Relaxed structures from a DFT study of an adatom of O on free-standing monolayer 1T-PtS2

They can include metastable forms and reference structures, such as a clean host or a free molecule. Learned potentials proposed many of the starting structures, and made any amorphous part.

A slab (OPt25S50, charge +2), relaxed in r2SCAN+rVV10:
76
Lattice="17.6178 0 0 -8.8089 15.2574 0 0 0 18" pbc="T T F"
S 1.784 1.02 7.07
S 5.294 1.02 7.088
S 8.808 1.023 7.089
S 12.316 1.021 7.066
S 15.863 1.002 7.065
S 0.006 4.06 7.084
S 3.537 4.073 7.081
S 7.051 4.066 7.078
S 10.562 4.069 7.08
S 14.092 4.059 7.09
S -1.758 7.118 7.083
S 1.767 7.119 7.077
S 5.281 7.111 7.082
S 8.819 7.111 7.083
S 12.334 7.118 7.083
S -3.52 10.167 7.089
S 0.006 10.166 7.087
S 3.523 10.177 7.073
S 7.05 10.155 7.081
S 10.581 10.175 7.073
S -5.275 13.218 7.091
S -1.758 13.218 7.105
S 1.759 13.222 7.098
S 5.283 13.204 7.066
S 8.831 13.201 7.062
Pt 3.523 0.008 8.332
Pt 10.574 0.013 8.336
Pt -1.758 3.043 8.326
Pt 1.785 3.045 8.309
Pt 12.312 3.047 8.316
Pt 5.291 3.061 8.33
Pt 8.806 3.06 8.333
Pt -3.523 6.101 8.327
Pt 0.006 6.101 8.324
Pt 3.523 6.101 8.332
Pt 7.049 6.101 8.324
Pt 10.576 6.098 8.335
Pt -5.284 9.152 8.333
Pt -1.756 9.151 8.331
Pt 1.769 9.153 8.329
Pt 5.297 9.155 8.306
Pt 8.803 9.158 8.309
Pt -7.031 12.2 8.332
Pt -3.517 12.197 8.344
Pt -0.001 12.195 8.344
Pt 3.52 12.203 8.332
Pt 7.06 12.204 8.329
Pt -8.788 15.234 8.331
Pt 5.273 15.242 8.331
Pt 7.051 0.003 8.351
S 7.041 14.289 9.478
S 0.018 2.024 9.566
S 3.537 2.041 9.581
S 7.048 2.048 9.579
S 10.558 2.045 9.587
S 14.081 2.027 9.566
S -1.757 5.077 9.556
S 1.761 5.078 9.573
S 5.291 5.091 9.578
S 8.805 5.09 9.58
S 12.337 5.081 9.576
S -3.523 8.132 9.574
S 0.01 8.131 9.575
S 3.539 8.149 9.562
S 7.05 8.14 9.566
S 10.558 8.148 9.557
S -5.283 11.181 9.583
S -1.759 11.183 9.59
S 1.77 11.181 9.577
S 5.291 11.192 9.579
S 8.82 11.194 9.583
S -7.039 14.231 9.585
S -3.531 14.243 9.565
S 0.01 14.242 9.571
S 3.522 14.239 9.581
O 7.043 14.286 10.938

A slab (OPt25S50, charge +2), relaxed in r2SCAN+rVV10:
76
Lattice="17.6178 0 0 -8.8089 15.2574 0 0 0 18" pbc="T T F"
S 1.779 1.024 7.083
S 5.298 1.016 7.087
S 8.806 1.027 7.086
S 12.32 1.028 7.063
S 15.872 1.019 7.069
S -0.002 4.065 7.076
S 3.531 4.079 7.083
S 7.051 4.068 7.08
S 10.564 4.067 7.09
S 14.092 4.069 7.102
S -1.754 7.119 7.089
S 1.766 7.119 7.077
S 5.286 7.109 7.081
S 8.813 7.112 7.089
S 12.338 7.121 7.103
S -3.517 10.172 7.093
S 0.005 10.17 7.088
S 3.533 10.175 7.082
S 7.055 10.153 7.076
S 10.583 10.168 7.087
S -5.279 13.213 7.078
S -1.759 13.223 7.093
S 1.766 13.231 7.098
S 5.301 13.221 7.067
S 8.844 13.209 7.061
Pt 3.518 0.004 8.317
Pt 7.054 0.001 8.344
Pt 10.566 0.021 8.326
Pt 14.092 0.014 8.333
Pt 1.772 3.044 8.306
Pt 12.318 3.044 8.336
Pt -1.76 3.052 8.332
Pt 5.287 3.056 8.328
Pt 8.8 3.054 8.337
Pt -3.517 6.11 8.343
Pt 0.006 6.099 8.328
Pt 3.524 6.105 8.332
Pt 7.042 6.098 8.33
Pt 5.302 9.143 8.307
Pt -5.276 9.154 8.345
Pt -1.756 9.153 8.335
Pt 1.769 9.153 8.325
Pt 8.803 9.156 8.328
Pt -7.029 12.195 8.334
Pt -3.519 12.205 8.34
Pt 0.001 12.205 8.335
Pt 3.531 12.209 8.329
Pt 7.081 12.205 8.332
Pt -8.795 15.237 8.331
Pt 10.572 6.099 8.351
S 7 14.244 9.48
S 0.005 2.025 9.576
S 3.525 2.034 9.571
S 7.041 2.041 9.583
S 10.553 2.045 9.592
S 14.089 2.035 9.579
S -1.752 5.082 9.572
S 1.76 5.07 9.567
S 5.283 5.084 9.58
S 8.797 5.084 9.581
S 12.336 5.08 9.575
S -3.519 8.138 9.59
S 0.011 8.133 9.578
S 3.533 8.145 9.573
S 7.049 8.13 9.579
S 10.562 8.146 9.563
S -5.278 11.189 9.59
S -1.758 11.19 9.582
S 1.773 11.189 9.562
S 5.303 11.185 9.569
S 8.825 11.191 9.587
S -7.043 14.225 9.586
S -3.538 14.247 9.56
S 0.006 14.241 9.58
S 3.521 14.255 9.571
O 7.01 14.238 10.939

A slab (OPt25S50, charge +2, net moment 2 μB), relaxed in r2SCAN+rVV10:
76
Lattice="17.6178 0 0 -8.8089 15.2574 0 0 0 18" pbc="T T F"
S 1.779 1.027 7.082
S 5.296 1.023 7.071
S 8.803 1.023 7.071
S 12.318 1.027 7.085
S 15.858 1.014 7.069
S -0.001 4.064 7.083
S 3.53 4.076 7.08
S 7.048 4.071 7.07
S 10.567 4.075 7.078
S 14.099 4.064 7.082
S -1.76 7.113 7.077
S 1.76 7.117 7.082
S 5.281 7.114 7.08
S 8.816 7.114 7.078
S 12.338 7.116 7.08
S -3.517 10.169 7.078
S 0 10.17 7.078
S 3.523 10.174 7.076
S 7.049 10.156 7.071
S 10.576 10.173 7.073
S -5.284 13.224 7.073
S -1.758 13.226 7.073
S 1.766 13.225 7.076
S 5.282 13.216 7.062
S 8.818 13.215 7.06
Pt 3.533 0.013 8.309
Pt 7.049 0.005 8.326
Pt 10.564 0.013 8.311
Pt -1.76 3.048 8.332
Pt 1.774 3.048 8.317
Pt 5.293 3.053 8.322
Pt 8.805 3.054 8.322
Pt 12.322 3.05 8.317
Pt -3.52 6.1 8.328
Pt -0.001 6.101 8.33
Pt 3.524 6.104 8.338
Pt 7.049 6.102 8.32
Pt 10.574 6.103 8.335
Pt -1.758 9.146 8.317
Pt -5.277 9.153 8.323
Pt 1.758 9.154 8.326
Pt 5.298 9.154 8.308
Pt 8.801 9.153 8.306
Pt -7.039 12.204 8.322
Pt -3.519 12.206 8.318
Pt 0.001 12.207 8.32
Pt 3.521 12.204 8.325
Pt 7.051 12.203 8.329
Pt -8.799 15.25 8.334
Pt 5.28 15.252 8.335
S 7.047 14.252 9.48
S 0.009 2.03 9.575
S 3.537 2.039 9.574
S 7.049 2.039 9.571
S 10.56 2.041 9.575
S 14.088 2.032 9.575
S -1.761 5.08 9.568
S 1.76 5.076 9.568
S 5.294 5.084 9.567
S 8.805 5.085 9.567
S 12.336 5.079 9.568
S -3.523 8.133 9.574
S 0.004 8.133 9.577
S 7.05 8.133 9.57
S 10.565 8.15 9.559
S 3.534 8.15 9.561
S -5.281 11.19 9.555
S -1.759 11.188 9.566
S 1.762 11.191 9.559
S 5.288 11.189 9.576
S 8.813 11.189 9.575
S -7.034 14.239 9.573
S -3.526 14.243 9.558
S 0.005 14.243 9.56
S 3.515 14.241 9.575
O 7.048 14.245 10.94

A slab (OPt25S50), relaxed in r2SCAN+rVV10:
76
Lattice="17.6178 0 0 -8.8089 15.2574 0 0 0 18" pbc="T T F"
S 1.797 1.038 7.076
S 5.29 1.018 7.098
S 8.804 1.018 7.098
S 12.298 1.039 7.074
S 15.857 1.027 7.078
S 0.002 4.073 7.099
S 3.527 4.074 7.098
S 7.048 4.07 7.095
S 10.569 4.074 7.098
S 14.094 4.073 7.098
S -1.761 7.122 7.102
S 1.761 7.122 7.103
S 5.284 7.117 7.098
S 8.812 7.117 7.098
S 12.334 7.122 7.103
S 7.048 10.132 7.074
S -3.522 10.172 7.103
S -0.001 10.172 7.102
S 3.522 10.17 7.098
S 10.574 10.171 7.099
S -5.282 13.223 7.1
S -1.762 13.223 7.103
S 1.759 13.224 7.098
S 5.278 13.219 7.078
S 8.818 13.22 7.079
Pt 0.009 0.006 8.332
Pt 3.53 0.003 8.341
Pt 7.048 0.001 8.347
Pt 10.566 0.003 8.34
Pt 14.086 0.006 8.33
Pt -1.761 3.054 8.341
Pt 1.767 3.056 8.341
Pt 5.287 3.053 8.342
Pt 8.808 3.054 8.342
Pt 12.328 3.056 8.34
Pt -3.523 6.104 8.347
Pt 0 6.104 8.347
Pt 3.524 6.104 8.346
Pt 7.048 6.102 8.342
Pt 10.572 6.104 8.347
Pt 5.285 9.15 8.34
Pt 8.81 9.15 8.341
Pt -5.284 9.156 8.348
Pt -1.761 9.156 8.349
Pt 1.762 9.155 8.347
Pt -7.045 12.206 8.342
Pt -3.523 12.207 8.348
Pt 0 12.207 8.347
Pt 3.522 12.206 8.34
Pt 7.047 12.196 8.331
S 7.047 14.241 9.458
S 0.006 2.033 9.582
S 3.527 2.037 9.587
S 7.048 2.036 9.589
S 10.569 2.037 9.586
S 14.089 2.032 9.581
S -1.761 5.083 9.591
S 1.761 5.086 9.593
S 5.287 5.087 9.589
S 8.809 5.086 9.589
S 12.334 5.086 9.593
S -3.523 8.138 9.594
S 0.001 8.138 9.594
S 3.524 8.14 9.592
S 7.048 8.135 9.586
S 10.571 8.14 9.593
S -5.288 11.191 9.592
S -1.761 11.19 9.594
S 1.766 11.192 9.59
S 5.29 11.187 9.581
S 8.804 11.187 9.582
S -7.047 14.247 9.583
S -3.525 14.241 9.594
S 0.002 14.241 9.593
S 3.524 14.247 9.58
O 7.044 14.24 10.926

A slab (OPt25S50), relaxed in r2SCAN+rVV10:
76
Lattice="17.6178 0 0 -8.8089 15.2574 0 0 0 18" pbc="T T F"
S 8.801 1.036 7.43
S 12.327 1.027 7.414
S 10.542 4.086 7.433
S 14.084 4.07 7.415
S -1.747 7.11 7.447
S 12.313 7.119 7.432
S 1.778 13.216 7.446
S 5.264 1.038 7.501
S 15.889 0.998 7.51
S 0.028 4.048 7.52
S 7.011 4.078 7.501
S 1.776 7.107 7.496
S 5.282 7.122 7.518
S 8.784 7.148 7.501
S -3.512 10.167 7.46
S 0.021 10.16 7.46
S 3.542 10.167 7.496
S 10.543 10.181 7.503
S -1.751 13.216 7.459
S 5.318 13.21 7.519
S 3.5 4.035 7.56
S 7.065 10.209 7.56
S -5.262 13.21 7.562
S 1.718 0.942 7.722
S 8.852 13.3 7.722
Pt 7.066 0.002 8.699
Pt 10.568 0.007 8.672
Pt 14.062 0.013 8.712
Pt 8.8 3.059 8.7
Pt 12.314 3.063 8.663
Pt 15.829 3.074 8.712
Pt 0.002 6.1 8.729
Pt 10.561 6.108 8.701
Pt 14.087 6.103 8.673
Pt -5.277 9.138 8.7
Pt -1.747 9.141 8.698
Pt 1.771 9.15 8.727
Pt -3.477 12.18 8.742
Pt 0.019 12.2 8.698
Pt 3.527 12.207 8.729
Pt 1.748 3.04 8.841
Pt 5.278 3.045 8.781
Pt 3.522 6.097 8.764
Pt 7.041 6.107 8.756
Pt 5.29 9.159 8.764
Pt 8.811 9.165 8.782
Pt 7.05 12.225 8.84
Pt 17.485 0.078 8.947
Pt -6.984 12.193 8.861
Pt -5.242 15.209 8.86
S 10.57 2.038 9.918
S 14.051 2.06 9.933
S -1.792 5.102 9.945
S 12.329 5.085 9.919
S -3.515 8.119 9.931
S 0.021 14.243 9.929
S 3.494 14.259 9.944
S 7.072 2.021 9.97
S 1.75 5.11 10.016
S 5.287 5.088 10.018
S 8.817 5.081 9.968
S 0 8.136 9.96
S 3.521 8.139 9.992
S 7.047 8.136 10.018
S 10.595 8.124 9.971
S -5.203 11.107 10.006
S -1.716 11.163 9.958
S 1.763 11.191 9.96
S 5.259 11.188 10.016
S -3.41 14.211 10.004
S 3.54 2.022 10.078
S -0.097 2.15 10.088
S 8.828 11.182 10.079
S 6.899 14.267 10.088
S -6.542 13.95 10.323
O -7.866 14.717 10.586

A slab (OPt25S50, charge +1, net moment 1 μB), relaxed in r2SCAN+rVV10:
76
Lattice="17.6178 0 0 -8.8089 15.2574 0 0 0 18" pbc="T T F"
S 1.781 1.026 7.071
S 5.29 1.02 7.076
S 8.81 1.021 7.077
S 12.315 1.027 7.069
S 15.86 1.011 7.076
S -0.003 4.062 7.085
S 3.525 4.075 7.081
S 7.048 4.07 7.072
S 10.571 4.071 7.079
S 14.098 4.063 7.089
S -1.758 7.116 7.086
S 1.762 7.118 7.084
S 5.279 7.116 7.079
S 8.815 7.116 7.076
S 12.337 7.117 7.082
S -3.518 10.167 7.082
S 0.002 10.168 7.084
S 3.522 10.177 7.074
S 7.049 10.153 7.07
S 10.58 10.173 7.069
S -5.279 13.219 7.075
S -1.758 13.221 7.082
S 1.763 13.223 7.084
S 5.283 13.215 7.068
S 8.828 13.21 7.06
Pt 3.529 0.003 8.318
Pt 7.05 0.002 8.326
Pt 10.565 0.006 8.325
Pt 1.771 3.048 8.318
Pt 15.857 3.046 8.337
Pt 5.288 3.056 8.321
Pt 8.807 3.056 8.322
Pt 12.323 3.052 8.324
Pt -3.522 6.101 8.331
Pt 0.003 6.099 8.33
Pt 3.523 6.103 8.33
Pt 7.048 6.103 8.318
Pt 10.573 6.102 8.328
Pt -5.281 9.153 8.324
Pt -1.758 9.151 8.329
Pt 1.765 9.154 8.327
Pt 5.294 9.156 8.308
Pt 8.807 9.157 8.307
Pt -7.034 12.201 8.322
Pt -3.518 12.203 8.326
Pt 0 12.204 8.329
Pt 3.521 12.206 8.328
Pt 7.059 12.204 8.324
Pt -8.791 15.242 8.333
Pt 5.271 15.254 8.339
S 7.034 14.275 9.476
S 0.013 2.026 9.576
S 3.533 2.034 9.57
S 7.047 2.04 9.567
S 10.561 2.039 9.574
S 14.081 2.033 9.578
S -1.76 5.079 9.571
S 1.764 5.077 9.574
S 5.291 5.087 9.57
S 8.805 5.088 9.569
S 12.331 5.084 9.575
S -3.524 8.136 9.573
S 0.006 8.134 9.574
S 3.538 8.148 9.565
S 7.051 8.139 9.564
S 10.562 8.147 9.559
S -5.281 11.187 9.57
S -1.76 11.188 9.573
S 1.766 11.189 9.571
S 5.293 11.192 9.574
S 8.817 11.192 9.574
S -7.036 14.233 9.577
S -3.526 14.243 9.561
S 0.001 14.242 9.568
S 3.513 14.242 9.578
O 7.044 14.255 10.94

A slab (OPt25S50, charge +1, net moment 1 μB), relaxed in r2SCAN+rVV10:
76
Lattice="17.6178 0 0 -8.8089 15.2574 0 0 0 18" pbc="T T F"
S 1.78 1.027 7.073
S 5.291 1.018 7.078
S 8.808 1.02 7.08
S 12.315 1.029 7.069
S 15.862 1.018 7.074
S -0.005 4.066 7.082
S 3.524 4.078 7.083
S 7.047 4.07 7.075
S 10.569 4.069 7.081
S 14.096 4.066 7.091
S -1.757 7.119 7.088
S 1.763 7.121 7.087
S 5.279 7.117 7.083
S 8.811 7.116 7.078
S 12.337 7.118 7.085
S -3.516 10.169 7.085
S 0.005 10.17 7.087
S 3.525 10.179 7.082
S 7.049 10.153 7.073
S 10.579 10.171 7.073
S -5.279 13.218 7.072
S -1.756 13.222 7.085
S 1.766 13.225 7.09
S 5.29 13.221 7.074
S 8.833 13.212 7.059
Pt 3.524 0.002 8.314
Pt 7.05 0.001 8.329
Pt 10.564 0.008 8.328
Pt 14.083 0.009 8.342
Pt 1.767 3.046 8.314
Pt -1.762 3.05 8.336
Pt 5.286 3.055 8.322
Pt 8.805 3.055 8.325
Pt 12.323 3.055 8.329
Pt -3.522 6.104 8.333
Pt 0.002 6.101 8.332
Pt 3.523 6.105 8.333
Pt 7.046 6.102 8.322
Pt 10.571 6.102 8.33
Pt -5.28 9.153 8.327
Pt -1.757 9.153 8.332
Pt 1.766 9.156 8.331
Pt 5.294 9.153 8.314
Pt 8.808 9.154 8.315
Pt -7.033 12.199 8.322
Pt -3.519 12.204 8.327
Pt 0.002 12.206 8.332
Pt 3.526 12.209 8.335
Pt 7.069 12.203 8.33
Pt -8.795 15.243 8.329
S 7.016 14.256 9.477
S 0.006 2.025 9.577
S 3.528 2.033 9.569
S 7.044 2.039 9.57
S 10.56 2.042 9.577
S 14.083 2.039 9.581
S -1.76 5.082 9.574
S 1.761 5.073 9.573
S 5.289 5.085 9.573
S 8.804 5.087 9.57
S 12.33 5.087 9.575
S -3.522 8.137 9.576
S 0.006 8.135 9.578
S 3.535 8.145 9.574
S 7.052 8.135 9.569
S 10.564 8.144 9.561
S -5.281 11.187 9.573
S -1.76 11.19 9.575
S 1.768 11.191 9.573
S 5.299 11.189 9.576
S 8.822 11.189 9.577
S -7.041 14.23 9.577
S -3.533 14.244 9.56
S -0.001 14.243 9.575
S 3.515 14.25 9.579
O 7.037 14.245 10.941

A slab (OPt25S50, charge +1, net moment 1 μB), relaxed in HSE06:
76
Lattice="17.6268 0 0 -8.8134 15.2653 0 0 0 18" pbc="T T F"
S 1.77 1.018 7.086
S 5.288 1.018 7.067
S 8.815 1.019 7.067
S 12.334 1.016 7.087
S 15.866 1.006 7.108
S -0.01 4.062 7.1
S 3.519 4.075 7.075
S 7.053 4.074 7.06
S 10.585 4.076 7.078
S 14.112 4.06 7.101
S -1.764 7.118 7.096
S 1.755 7.122 7.085
S 5.283 7.126 7.067
S 8.821 7.127 7.071
S 12.345 7.123 7.088
S -3.524 10.171 7.091
S -0.005 10.171 7.088
S 3.518 10.183 7.073
S 7.051 10.176 7.079
S 10.58 10.187 7.08
S -5.287 13.225 7.085
S -1.764 13.223 7.079
S 1.758 13.225 7.079
S 5.277 13.224 7.076
S 8.819 13.229 7.084
Pt 0.028 0 8.347
Pt 3.54 0.002 8.302
Pt 7.051 0.001 8.293
Pt 10.564 0.001 8.3
Pt 12.334 3.049 8.31
Pt 15.866 3.046 8.339
Pt 1.771 3.053 8.309
Pt 5.292 3.057 8.289
Pt 8.812 3.057 8.291
Pt 0 6.103 8.318
Pt 3.526 6.108 8.301
Pt 7.052 6.107 8.288
Pt 10.577 6.108 8.306
Pt 14.102 6.102 8.319
Pt -5.289 9.159 8.311
Pt -1.764 9.155 8.317
Pt 1.761 9.158 8.306
Pt 5.292 9.161 8.286
Pt 8.807 9.163 8.29
Pt -7.043 12.214 8.316
Pt -3.522 12.21 8.31
Pt -0.005 12.209 8.307
Pt 3.515 12.211 8.308
Pt 7.046 12.211 8.314
Pt 5.265 15.257 8.34
S 3.542 2.039 9.526
S 7.051 2.04 9.513
S 10.561 2.036 9.528
S -1.762 5.084 9.547
S 1.774 5.086 9.533
S 5.296 5.09 9.516
S 8.806 5.089 9.519
S 12.33 5.082 9.535
S -3.532 8.139 9.539
S 0.006 8.14 9.537
S 3.542 8.15 9.518
S 7.049 8.14 9.521
S 10.558 8.15 9.522
S -5.288 11.195 9.536
S -1.763 11.195 9.536
S 1.761 11.194 9.532
S 5.285 11.199 9.538
S 8.809 11.201 9.542
S 3.502 14.243 9.546
S -3.518 14.253 9.524
S -0.004 14.252 9.522
S 7.062 14.319 9.485
S 0.023 2.041 9.562
S 14.084 2.034 9.561
S -7.023 14.249 9.551
O 7.055 14.264 10.94

A slab (OPt25S50), relaxed in HSE06:
76
Lattice="17.6268 0 0 -8.8134 15.2653 0 0 0 18" pbc="T T F"
S 1.793 1.035 7.093
S 5.293 1.018 7.111
S 8.81 1.018 7.111
S 12.309 1.035 7.093
S 15.865 1.025 7.1
S 0.001 4.073 7.114
S 3.528 4.075 7.111
S 7.051 4.071 7.108
S 10.574 4.075 7.111
S 14.102 4.073 7.113
S -1.762 7.125 7.115
S 1.762 7.125 7.116
S 5.286 7.12 7.111
S 8.816 7.12 7.111
S 12.34 7.125 7.116
S 7.051 10.142 7.093
S -3.524 10.177 7.115
S 0 10.177 7.115
S 3.524 10.176 7.113
S 10.579 10.176 7.113
S -5.286 13.229 7.113
S -1.762 13.229 7.116
S 1.761 13.229 7.114
S 5.282 13.226 7.1
S 8.82 13.226 7.1
Pt 0.01 0.005 8.33
Pt 3.531 0.002 8.334
Pt 7.051 0 8.339
Pt 10.571 0.002 8.334
Pt 14.092 0.006 8.33
Pt -1.762 3.055 8.337
Pt 1.768 3.057 8.334
Pt 5.29 3.054 8.334
Pt 8.812 3.054 8.334
Pt 12.335 3.057 8.334
Pt -3.525 6.107 8.34
Pt 0 6.107 8.34
Pt 3.525 6.106 8.339
Pt 7.051 6.104 8.334
Pt 10.577 6.106 8.339
Pt -5.287 9.159 8.34
Pt -1.762 9.159 8.34
Pt 1.763 9.159 8.34
Pt 5.288 9.153 8.334
Pt 8.815 9.153 8.334
Pt -7.049 12.211 8.337
Pt -3.525 12.212 8.34
Pt 0 12.212 8.34
Pt 3.524 12.211 8.337
Pt 7.051 12.201 8.33
S 7.051 14.247 9.446
S 0.007 2.035 9.557
S 3.529 2.037 9.559
S 7.051 2.036 9.56
S 10.573 2.037 9.559
S 14.095 2.035 9.557
S -1.762 5.086 9.564
S 1.762 5.088 9.565
S 5.289 5.088 9.56
S 8.813 5.088 9.56
S 12.34 5.089 9.565
S -3.525 8.142 9.565
S 0 8.142 9.565
S 3.526 8.142 9.565
S 7.051 8.138 9.559
S 10.577 8.142 9.565
S -5.29 11.196 9.564
S -1.762 11.195 9.565
S 1.765 11.196 9.564
S 5.292 11.189 9.557
S 8.81 11.189 9.557
S -3.525 14.247 9.565
S 0.001 14.247 9.565
S -7.048 14.254 9.557
S 3.523 14.254 9.557
O 7.051 14.248 10.907

A slab (OPt25S50), relaxed in HSE06:
76
Lattice="17.6268 0 0 -8.8134 15.2653 0 0 0 18" pbc="T T F"
S 8.803 1.036 7.448
S 12.332 1.027 7.431
S 10.546 4.089 7.448
S 14.091 4.073 7.431
S 12.319 7.124 7.447
S 5.265 1.039 7.523
S 15.9 0.997 7.531
S 0.028 4.05 7.54
S 7.012 4.081 7.519
S -1.748 7.115 7.464
S 1.775 7.111 7.516
S 5.283 7.127 7.538
S 8.786 7.152 7.518
S -3.515 10.175 7.477
S 0.019 10.166 7.477
S 3.543 10.173 7.515
S 10.546 10.187 7.521
S -1.755 13.223 7.478
S 1.778 13.223 7.464
S 5.32 13.217 7.539
S 3.499 4.039 7.582
S 7.065 10.216 7.58
S -5.269 13.22 7.584
S 1.716 0.945 7.745
S 8.853 13.308 7.744
Pt 7.068 0.003 8.698
Pt 10.572 0.008 8.668
Pt 14.069 0.014 8.709
Pt 8.804 3.061 8.696
Pt 12.32 3.065 8.657
Pt 15.836 3.075 8.71
Pt 0 6.104 8.727
Pt 10.565 6.111 8.695
Pt 14.093 6.107 8.668
Pt -1.75 9.147 8.695
Pt 12.345 9.144 8.696
Pt 1.77 9.155 8.725
Pt -3.482 12.188 8.741
Pt 0.017 12.207 8.695
Pt 3.527 12.214 8.727
Pt 1.746 3.044 8.842
Pt 5.28 3.048 8.78
Pt 3.522 6.102 8.765
Pt 7.043 6.111 8.754
Pt 5.29 9.165 8.764
Pt 8.814 9.169 8.779
Pt 7.051 12.231 8.841
Pt -6.989 12.197 8.859
Pt -5.244 15.219 8.861
Pt 17.495 0.077 8.957
S 7.075 2.023 9.947
S 10.574 2.04 9.892
S 14.056 2.062 9.909
S -1.795 5.104 9.92
S 8.822 5.084 9.942
S 12.334 5.088 9.892
S -3.518 8.124 9.906
S -0.003 8.142 9.937
S 10.599 8.128 9.946
S -1.719 11.169 9.934
S 1.762 11.197 9.937
S 0.02 14.25 9.907
S 3.496 14.268 9.92
S 1.748 5.115 9.996
S 5.289 5.092 9.997
S 3.52 8.145 9.971
S 7.049 8.14 9.996
S -5.209 11.116 9.983
S 5.259 11.194 9.995
S -3.417 14.219 9.985
S 3.543 2.026 10.058
S -0.1 2.152 10.069
S 8.83 11.185 10.056
S 6.901 14.276 10.068
S -6.547 13.957 10.307
O -7.865 14.719 10.569

A slab (OPt25S50, charge +2), relaxed in HSE06:
76
Lattice="17.6268 0 0 -8.8134 15.2653 0 0 0 18" pbc="T T F"
S 8.835 13.214 7.049
S 1.767 1.007 7.088
S 5.292 1.026 7.063
S 8.816 1.025 7.067
S 12.331 1.012 7.088
S 15.861 0.982 7.104
S -0.013 4.044 7.099
S 14.113 4.048 7.101
S 3.515 4.075 7.077
S 7.05 4.074 7.055
S 10.583 4.074 7.075
S -1.759 7.117 7.08
S 1.759 7.121 7.075
S 5.279 7.125 7.065
S 8.819 7.121 7.06
S 12.347 7.119 7.074
S -3.517 10.169 7.077
S 0 10.171 7.08
S 3.525 10.195 7.065
S 7.054 10.186 7.067
S 10.588 10.184 7.051
S -5.271 13.227 7.068
S -1.757 13.223 7.086
S 1.758 13.229 7.088
S 5.286 13.226 7.073
Pt 3.542 0.004 8.293
Pt 7.053 0.007 8.294
Pt 10.559 0.007 8.308
Pt 1.771 3.038 8.303
Pt 12.326 3.049 8.308
Pt 15.862 3.031 8.345
Pt 5.29 3.064 8.289
Pt 8.809 3.065 8.289
Pt -3.524 6.102 8.304
Pt 0.002 6.099 8.302
Pt 3.524 6.108 8.3
Pt 7.049 6.109 8.285
Pt 10.578 6.108 8.296
Pt -5.285 9.157 8.292
Pt -1.76 9.153 8.305
Pt 1.767 9.159 8.296
Pt 5.304 9.174 8.27
Pt 8.807 9.169 8.265
Pt -7.028 12.211 8.289
Pt -3.515 12.204 8.303
Pt -0.005 12.205 8.311
Pt 3.516 12.218 8.312
Pt 7.067 12.218 8.295
Pt -8.793 15.23 8.339
Pt 5.258 15.252 8.356
S 3.544 2.035 9.526
S 10.553 2.045 9.532
S 7.049 2.051 9.513
S -1.761 5.082 9.519
S 1.77 5.077 9.526
S 5.295 5.094 9.519
S 8.805 5.097 9.517
S 12.331 5.088 9.527
S -3.531 8.138 9.525
S 0.011 8.135 9.524
S 3.553 8.158 9.505
S 7.057 8.153 9.506
S 10.556 8.158 9.5
S -5.285 11.189 9.518
S -1.763 11.189 9.535
S 1.765 11.189 9.524
S 5.299 11.213 9.534
S 8.827 11.211 9.525
S -7.023 14.231 9.535
S -3.521 14.253 9.514
S -0.009 14.253 9.524
S 7.029 14.348 9.503
S 0.021 2.015 9.559
S 14.072 2.033 9.565
S 3.492 14.245 9.553
O 7.044 14.333 10.951

A slab (OPt25S50, charge -1, net moment 1 μB), relaxed in r2SCAN+rVV10:
76
Lattice="17.6178 0 0 -8.8089 15.2574 0 0 0 18" pbc="T T F"
S 8.803 1.036 7.413
S 12.334 1.028 7.411
S 10.545 4.088 7.422
S 14.087 4.069 7.413
S -1.749 7.11 7.439
S 12.316 7.12 7.423
S -3.513 10.164 7.447
S -1.743 13.22 7.439
S 1.77 13.225 7.426
S 5.268 1.042 7.495
S 15.892 0.993 7.518
S 0.027 4.044 7.524
S 7.012 4.067 7.482
S 1.776 7.109 7.496
S 5.282 7.12 7.521
S 8.789 7.156 7.491
S 0.026 10.159 7.457
S 3.54 10.169 7.501
S 10.54 10.186 7.511
S -5.222 13.226 7.512
S 5.329 13.219 7.519
S 3.499 4.035 7.56
S 7.063 10.214 7.564
S 1.719 0.939 7.728
S 8.846 13.3 7.741
Pt 7.07 0 8.685
Pt 10.568 0.007 8.661
Pt 14.064 0.014 8.717
Pt 8.801 3.06 8.687
Pt 12.315 3.064 8.658
Pt 15.829 3.074 8.717
Pt -0.001 6.101 8.728
Pt 10.56 6.109 8.692
Pt 14.088 6.105 8.668
Pt -5.274 9.139 8.694
Pt -1.748 9.143 8.691
Pt 1.773 9.15 8.729
Pt -3.48 12.18 8.725
Pt 0.027 12.202 8.689
Pt 3.519 12.208 8.726
Pt 1.748 3.036 8.843
Pt 5.282 3.053 8.775
Pt 3.522 6.099 8.766
Pt 7.04 6.104 8.751
Pt 5.287 9.156 8.767
Pt 8.808 9.166 8.781
Pt 7.045 12.223 8.849
Pt -6.967 12.201 8.864
Pt -5.244 15.203 8.854
Pt 17.479 0.079 8.961
S 10.568 2.04 9.909
S 14.047 2.063 9.936
S -1.795 5.112 9.949
S 12.327 5.087 9.912
S -3.508 8.118 9.927
S 0.026 14.241 9.917
S 3.488 14.256 9.938
S 7.075 2.023 9.956
S 1.748 5.111 10.015
S 5.28 5.088 10.023
S 8.816 5.082 9.956
S -0.005 8.134 9.959
S 3.514 8.139 10.003
S 7.046 8.145 10.021
S 10.594 8.123 9.963
S -5.185 11.107 10
S -1.72 11.167 9.951
S 1.756 11.185 9.97
S 5.26 11.181 10.021
S -3.407 14.204 9.987
S 3.547 2.031 10.078
S -0.095 2.159 10.098
S 8.786 11.158 10.098
S 6.89 14.26 10.102
S -6.533 13.946 10.314
O -7.86 14.716 10.589
